Relaxed point defects in K2CuVSe4 (Fddd)

Each is one defect in a periodic cell, named by the atoms that it adds and removes. Nearby atoms may have rearranged, and its site needn't be the most stable one. Unless it was free, the lattice is the bulk crystal's, which may come from another functional.

One K vacancy (Cu12K23Se48V12, charge -1), relaxed in r2SCAN+rVV10:
95
Lattice="-5.5881 -13.1727 0 -8.3822 0 -11.6139 5.5881 -6.5863 -11.6139" pbc="T T T"
Se -6.195 -16.776 -21.657
Se -6.375 -12.855 -21.673
Se -3.41 -10.194 -21.665
Se -3.581 -6.272 -21.648
Cu -7.68 -18.109 -20.317
Cu -4.896 -11.525 -20.323
Se -9.158 -16.753 -19.003
Se -3.408 -12.871 -19.004
Se -6.39 -10.186 -19.009
Se -0.608 -6.288 -19.005
K -6.267 -14.797 -18.72
K -3.514 -8.245 -18.723
K -7.685 -11.531 -16.133
K -2.105 -11.514 -16.128
K -5.006 -18.15 -16.047
K -4.769 -4.888 -16.04
Se -2.01 -16.154 -15.859
Se -7.593 -16.072 -15.915
Se -10.581 -13.449 -15.862
Se -4.957 -13.449 -15.862
Se -4.821 -9.588 -15.867
Se 0.805 -9.588 -15.856
Se -2.179 -6.969 -15.918
Se -7.769 -6.884 -15.857
V -11.868 -14.798 -14.515
Cu -9.075 -14.782 -14.544
V -6.283 -14.798 -14.545
Cu -3.497 -14.822 -14.528
V -0.699 -14.821 -14.529
Cu -0.698 -8.258 -14.538
V -9.077 -8.218 -14.532
Cu -6.277 -8.219 -14.533
V -3.493 -8.238 -14.549
V 2.096 -8.234 -14.516
Se -5.006 -16.18 -13.251
Se -4.773 -6.86 -13.254
Se -7.587 -13.452 -13.208
Se -2.007 -13.496 -13.189
Se -2.194 -9.587 -13.209
Se -7.771 -9.546 -13.193
Se 0.769 -6.931 -13.19
Se -4.956 -2.926 -13.186
K -2.13 -18.106 -12.916
K -10.47 -11.527 -12.92
K -4.893 -11.517 -12.928
K 0.692 -11.507 -12.928
K -7.644 -4.933 -12.924
K -6.318 -14.92 -10.414
K -3.471 -8.131 -10.412
K -0.698 -14.824 -10.335
K -9.078 -8.236 -10.331
K 2.08 -8.21 -10.33
K -6.272 -1.655 -10.33
Se -3.599 -12.875 -10.063
Se -6.195 -10.18 -10.052
Se -0.617 -10.191 -10.063
Se -3.408 -16.778 -10.037
Se -9.159 -12.856 -10.045
Se -6.374 -6.271 -10.047
Se -0.772 -6.247 -10.023
Se -3.417 -3.642 -10.029
V -10.476 -11.532 -8.714
Cu -7.683 -11.51 -8.71
V -4.894 -11.53 -8.725
Cu -2.105 -11.537 -8.745
V 0.689 -11.525 -8.73
Cu -4.898 -4.951 -8.683
V -7.689 -4.943 -8.717
V -2.097 -4.942 -8.695
Cu 0.701 -4.929 -8.68
V 3.497 -4.929 -8.703
Se -6.201 -12.859 -7.392
Se -0.619 -12.86 -7.399
Se -9.177 -10.203 -7.364
Se -3.576 -10.196 -7.404
Se -3.404 -6.295 -7.36
Se -6.393 -3.609 -7.374
Se -0.793 -3.586 -7.361
Se 2.204 -6.245 -7.343
K -3.508 -14.827 -7.098
K -6.277 -8.234 -7.115
K -0.695 -8.213 -7.119
K -3.484 -1.653 -7.105
K -4.906 -11.525 -4.527
K -2.086 -4.931 -4.514
Se -2.001 -9.558 -4.252
Se -7.784 -13.467 -4.234
Se -4.983 -6.894 -4.245
Se 0.806 -2.989 -4.225
Cu -3.49 -8.229 -2.92
Cu -0.694 -1.639 -2.922
Se -4.813 -13.467 -1.576
Se -4.974 -9.572 -1.585
Se -2.009 -6.887 -1.584
Se -2.168 -2.979 -1.574
